Relaxed crystal structures

Cu6SnO8 (Fm-3m), relaxed in r2SCAN+U:
{"group": "Fm-3m", "cell": {"a": 9.167}, "sites": [["Sn", "4a", 0, 0, 0], ["Cu", "24d", 0, 0.25, 0.25], ["O", "32f", 0.1391, 0.1391, 0.1391]]}

Cu3Pt2O5 (P42/m), relaxed in r2SCAN+U:
{"group": "P4_2/m", "cell": {"a": 6.674, "c": 5.228}, "sites": [["Pt", "4j", 0.1032, 0.2103, 0], ["Cu", "4j", 0.2968, 0.6134, 0], ["Cu", "2d", 0, 0.5, 0.5], ["O", "2e", 0, 0, 0.25], ["O", "8k", 0.2038, 0.4134, 0.2504]]}

CuPtO2 (I-4m2), relaxed in r2SCAN+U:
{"group": "I-4m2", "cell": {"a": 12.043, "c": 10.463}, "sites": [["Pt", "8i", 0.1308, 0, 0.1252], ["Pt", "16j", 0.1292, 0.2545, 0.1239], ["Pt", "8i", 0.1301, 0, 0.6252], ["Cu", "8i", 0.3817, 0, 0.1263], ["Cu", "16j", 0.38, 0.2556, 0.1258], ["Cu", "8i", 0.3815, 0, 0.6241], ["O", "2a", 0, 0, 0], ["O", "2b", 0, 0, 0.5], ["O", "4e", 0, 0, 0.2496], ["O", "2c", 0, 0.5, 0.25], ["O", "2d", 0, 0.5, 0.75], ["O", "4f", 0, 0.5, -0.0033], ["O", "8i", 0.2603, 0, 0.0022], ["O", "8i", 0.2587, 0, 0.2499], ["O", "8i", 0.2558, 0, 0.4995], ["O", "8i", 0.2566, 0, 0.75], ["O", "8g", 0.2573, 0.2573, 0], ["O", "8h", 0.2548, 0.7548, 0.25]]}

Cu5Pt4O9 (I-42m), relaxed in r2SCAN+U:
{"group": "I-42m", "cell": {"a": 12.716, "c": 10.474}, "sites": [["Cu", "8i", 0.0802, 0.0802, 0.1251], ["Pt", "8i", 0.246, 0.246, 0.1255], ["Pt", "8i", 0.4152, 0.4152, 0.1247], ["Pt", "16j", 0.2545, 0.9199, 0.1246], ["Cu", "16j", 0.4189, 0.0915, 0.1247], ["Cu", "16j", 0.5828, 0.2493, 0.126], ["O", "2a", 0, 0, 0], ["O", "2b", 0, 0, 0.5], ["O", "4e", 0, 0, 0.2495], ["O", "8i", 0.1634, 0.1634, -0.0004], ["O", "8i", 0.162, 0.162, 0.2518], ["O", "8i", 0.1687, 0.1687, 0.4973], ["O", "8i", 0.1679, 0.1679, 0.7514], ["O", "8f", 0.343, 0, 0], ["O", "8g", 0.3303, 0, 0.5], ["O", "16j", 0.3385, 0.006, 0.2483]]}
